Relaxed surfaces of AgIn7Y8O24 (P-1)

Miller indices refer to the conventional cell with roughly a = 7.9 Å, b = 8.2 Å, c = 7.9 Å, alpha = 90.9°, beta = 93.0°, gamma = 91.0°. A slab's termination, or an adsorbate's site, needn't be the most stable one. Unless it was free, the lattice is the bulk crystal's, which may come from another functional.

A (01-1) slab (2 Ag, 14 In, 48 O and 16 Y atoms), relaxed in r2SCAN with the first 33 atoms held:
80
Lattice="7.9466 0 0 -0.5916 11.3281 0 0 0 26.2582" pbc="T T F"
O 1.924 0.03 10.902
Y 1.995 2.593 11.304
O 1.677 6.467 11.443
Y 6.184 2.655 11.501
Ag 0 0 11.6
In 3.973 0 11.6
In -0.296 5.664 11.6
In 3.678 5.664 11.6
Y 1.171 8.673 11.699
O 5.678 4.861 11.757
Y 5.36 8.735 11.896
O 5.431 11.298 12.298
O 3.203 9.295 12.411
O 7.096 7.47 12.549
O 0.316 1.751 12.563
O 2.888 3.965 12.828
O 0.445 9.901 13.43
O 3.474 0.835 13.502
O 4.03 6.588 13.47
O -0.017 4.721 13.656
O 5.76 2.757 13.756
Y 5.745 5.32 14.199
O 5.415 9.205 14.249
Y 1.971 5.357 14.415
In 3.76 2.691 14.49
In 7.733 2.691 14.49
In 3.464 8.355 14.49
In 7.437 8.355 14.49
Y 5.549 0.025 14.565
O 1.512 7.505 14.731
Y 1.774 0.062 14.782
O 1.76 2.625 15.224
O 7.536 0.661 15.324
O 0.767 4.505 7.602
O 4.193 0.886 7.746
O 3.446 6.659 7.921
O -0.229 10.672 7.939
O 5.491 8.944 8.033
O 5.724 3.785 8.432
Y 5.47 11.216 8.378
In -0.118 3.053 8.63
In 7.449 8.732 8.729
Y 1.706 11.289 8.685
In 3.968 2.715 8.754
Y 5.292 5.843 8.806
Y 1.63 5.848 8.888
In 3.655 8.462 8.907
O 1.894 2.1 9.032
O 7.365 6.681 9.348
O 1.589 8.74 9.299
O 6.858 1.489 9.618
O 3.306 4.572 9.778
O 3.886 10.388 9.77
O 4.567 7.273 10.47
O 0.205 3.86 10.641
O 7.08 9.552 10.714
O 4.171 1.991 10.832
O 4.035 4.556 15.402
O 2.969 10.149 15.433
O 6.433 6.841 15.541
O 4.65 1.375 16.243
O 7.247 3.597 16.39
O -0.215 9.319 16.459
O 1.528 5.365 16.792
O 3.736 7.317 16.802
O 1.861 0.557 17.108
Y 1.491 7.989 17.207
In 3.654 5.287 17.35
Y 5.83 8.067 17.265
Y 1.395 2.685 17.419
Ag 7.499 5.351 17.362
In 3.216 10.892 17.411
In 7.143 11.209 17.353
O 5.279 10.237 17.493
Y 5.608 2.769 17.678
O 3.369 3.375 18.137
O 5.645 5.042 18.064
O -0.322 7.127 18.226
O 7.425 1.706 18.334
O 2.316 9.421 18.441

A (1-10) slab (2 Ag, 14 In, 48 O and 16 Y atoms), relaxed in r2SCAN with the first 32 atoms held:
80
Lattice="7.9094 0 0 0.598 11.3563 0 0 0 26.4516" pbc="T T F"
O 1.849 0.133 11.035
Y 2.483 8.951 11.486
O 2.046 5.191 11.657
Y 6.638 8.884 11.699
In 3.825 0.255 11.779
In 7.779 0.255 11.779
In 4.124 5.933 11.779
Ag 8.078 5.933 11.779
Y 1.609 2.982 11.86
O 6.201 6.676 11.901
Y 5.765 2.916 12.073
O 5.8 0.378 12.523
O 3.608 2.322 12.616
O 0.764 9.691 12.68
O 7.485 4.275 12.822
O 3.362 7.595 13.009
O 0.735 1.581 13.443
O 4.508 4.969 13.612
O 3.883 10.769 13.695
O 6.16 8.715 13.886
O 0.479 6.885 14.116
Y 6.249 6.262 14.37
O 5.879 2.453 14.494
Y 2.44 6.184 14.617
Y 5.378 0.259 14.734
In 3.909 3.222 14.676
In 7.864 3.222 14.676
In 4.208 8.9 14.676
In 8.163 8.9 14.676
O 1.939 3.99 14.857
Y 1.569 0.181 14.981
O 7.937 10.915 15.236
O 1.298 7.286 7.713
O 4.687 10.718 7.977
O 0.248 0.896 8.133
O 5.871 2.566 8.121
O 3.898 5.019 8.109
Y 5.915 0.399 8.616
In 7.859 2.857 8.821
O 6.246 7.937 8.794
In 8.305 8.667 8.828
Y 2.203 0.338 8.892
In 4.102 3.171 9.035
O 7.791 4.906 8.989
Y 2.011 5.843 8.98
Y 5.774 5.81 8.974
In 4.405 8.904 8.968
O 2.364 9.519 9.219
O 2.064 2.842 9.513
O 4.38 1.262 9.988
O 3.738 7.065 10.002
O 7.49 10.284 10.037
O 5.021 4.364 10.614
O 0.715 7.575 10.74
O 7.498 2.183 10.864
O 4.665 9.599 11.027
O 2.256 9.055 15.419
O 4.515 7.005 15.573
O 3.363 1.466 15.678
O 6.971 4.793 15.848
O 5.064 10.222 16.414
O 0.31 2.106 16.535
O 7.719 8.024 16.662
O 4.224 4.214 16.93
O 2.031 6.178 16.996
O 2.264 11.063 17.322
Y 2.027 3.412 17.423
In 7.856 6.021 17.41
Y 6.248 3.31 17.462
In 4.126 6.302 17.537
Ag 7.676 0.404 17.619
In 3.702 0.554 17.584
Y 1.834 8.916 17.579
O 5.798 1.168 17.657
Y 6.042 8.847 17.87
O 6.055 6.61 18.3
O 3.799 8.277 18.276
O 8.053 4.179 18.364
O 7.862 10.008 18.526
O 2.997 2.075 18.67

A (110) slab (2 Ag, 14 In, 48 O and 16 Y atoms), relaxed in r2SCAN with the first 30 atoms held:
80
Lattice="7.9094 0 0 -0.2604 11.5966 0 0 0 26.2903" pbc="T T F"
Y 1.455 10.937 11.547
O 1.489 3.322 11.588
Y 5.611 11.146 11.622
In 3.441 2.524 11.738
In 7.396 2.524 11.738
In 3.311 8.323 11.738
In 7.266 8.323 11.738
O 5.393 1.727 11.887
Y 1.011 5.499 11.853
Y 5.166 5.709 11.929
O 3.01 6.225 12.546
O 5.281 8.107 12.497
O 6.885 4.483 12.615
O 7.645 10.128 12.872
O 2.595 0.802 12.968
O 0.137 7.019 13.323
O 2.712 9.309 13.53
O 3.766 3.421 13.648
O 7.621 1.876 13.726
O 5.173 11.251 13.838
Y 5.482 2.103 14.36
Y 1.673 2.346 14.448
O 5.202 6.047 14.484
In 3.226 5.299 14.574
In 7.181 5.299 14.574
In 3.096 11.097 14.574
Ag 7.051 11.097 14.574
O 1.251 4.55 14.664
Y 4.78 8.251 14.7
Y 0.971 8.494 14.788
O 0.51 1.264 7.829
O 3.375 3.43 8.049
O -0.147 7.388 8.114
O 3.798 9.103 8.138
O 5.517 5.726 8.15
Ag 7.463 5.452 8.737
Y 5.626 7.915 8.85
O 5.574 0.399 8.948
Y 1.792 8.165 8.899
In 7.389 11.341 8.891
Y 5.152 2.556 9.049
Y 1.469 2.658 8.99
In 3.607 5.244 8.982
In 3.461 10.989 8.969
O 1.396 10.372 9.147
O 7.198 3.476 9.498
O 1.491 5.494 9.456
O 3.096 1.357 9.897
O 3.765 7.12 9.937
O 6.531 9.644 10.061
O 4.398 4.085 10.596
O 6.708 6.634 10.682
O -0.009 0.639 10.859
O 1.346 8.417 11.025
O 3.636 10.337 11.021
O 1.04 10.989 15.253
O 6.727 8.814 15.357
O 3.713 1.328 15.545
O 2.719 7.145 15.495
O 6.224 3.693 15.718
O 6.719 0.592 16.2
O 3.848 9.763 16.233
O 7.494 6.339 16.479
O 1.179 2.201 16.83
O 3.428 4.268 16.904
O 1.091 8.988 17.14
In 7.056 2.498 17.298
Y 5.515 5.235 17.278
In 3.289 2.192 17.438
Y 1.238 5.122 17.377
In 2.98 8.009 17.446
In 6.945 8.317 17.377
Y 0.714 11.166 17.412
O 5.046 7.38 17.539
Y 4.855 11.254 17.566
O 5.275 1.823 18.122
O 2.92 0.222 18.162
O 6.674 10.227 18.236
O 7.253 4.308 18.289
O 2.112 6.553 18.538

A (011) slab (2 Ag, 14 In, 48 O and 16 Y atoms), relaxed in r2SCAN with the first 30 atoms held:
80
Lattice="7.9466 0 0 0.2628 11.5736 0 0 0 26.3137" pbc="T T F"
Y 1.806 3.512 11.5
Y 5.581 3.726 11.453
In 3.382 0.552 11.67
Ag 7.355 0.552 11.67
O 1.332 1.25 11.666
In 3.513 6.338 11.67
In 7.486 6.338 11.67
O 5.694 11.427 11.674
Y 5.22 9.165 11.839
Y 1.446 8.95 11.887
O 1.512 6.534 12.464
O 7.207 8.438 12.512
O 3.145 10.266 12.596
O 3.865 4.516 12.683
O 6.318 2.449 13.006
O 4.302 7.648 13.307
O 6.931 5.478 13.519
O 7.934 11.249 13.465
O 3.561 1.461 13.66
O 1.348 3.3 13.661
Y 1.403 0.974 14.245
Y 5.592 0.78 14.316
In 3.299 3.583 14.498
In 7.273 3.583 14.498
O 1.431 8.634 14.468
In 3.431 9.37 14.498
In 7.404 9.37 14.498
O 5.431 10.106 14.529
Y 1.007 6.386 14.68
Y 5.196 6.192 14.752
O 4.478 1.702 7.801
O 7.899 5.386 7.887
O 1.691 8.666 8.026
O 7.603 11.194 8.047
O 4.008 7.062 8.101
Y 1.746 6.492 8.559
In 3.619 3.217 8.805
Y 5.919 6.342 8.798
In 3.607 9.036 8.837
O 1.517 2.632 8.894
In 7.606 3.588 8.884
In 7.804 9.282 8.872
Y 5.418 0.281 8.986
Y 1.112 0.448 9.149
O 5.551 4.161 9.071
O 5.7 9.277 9.41
O 3.481 11.141 9.525
O 7.966 7.334 9.808
O 6.982 1.627 9.957
O 2.726 5.006 9.952
O 0.785 10.316 10.436
O 3.212 8.205 10.736
O 3.819 2.409 10.781
O 7.778 4.32 10.912
O 5.507 6.209 10.947
O 2.97 5.559 15.247
O 5.266 3.794 15.275
O 7.582 1.652 15.428
O 6.725 7.659 15.481
O 2.437 10.926 15.584
O 2.619 2.366 16.134
O 0.167 4.786 16.178
O 3.742 8.055 16.286
O 5.102 1.009 16.713
O 7.591 10.26 16.754
Y 5.573 9.076 17.14
Y 1.777 9.317 17.096
In 3.102 0.476 17.162
O 5.334 5.681 17.185
In 7.21 0.76 17.325
In 3.193 6.164 17.286
O 1.293 7.13 17.275
Y 5.021 3.4 17.381
Ag 7.295 6.305 17.443
Y 1.152 3.225 17.56
O 3.676 10.137 17.957
O 1.254 0.999 18.051
O 6.936 2.726 18.131
O 3.005 4.303 18.178
O 6.614 7.806 18.478
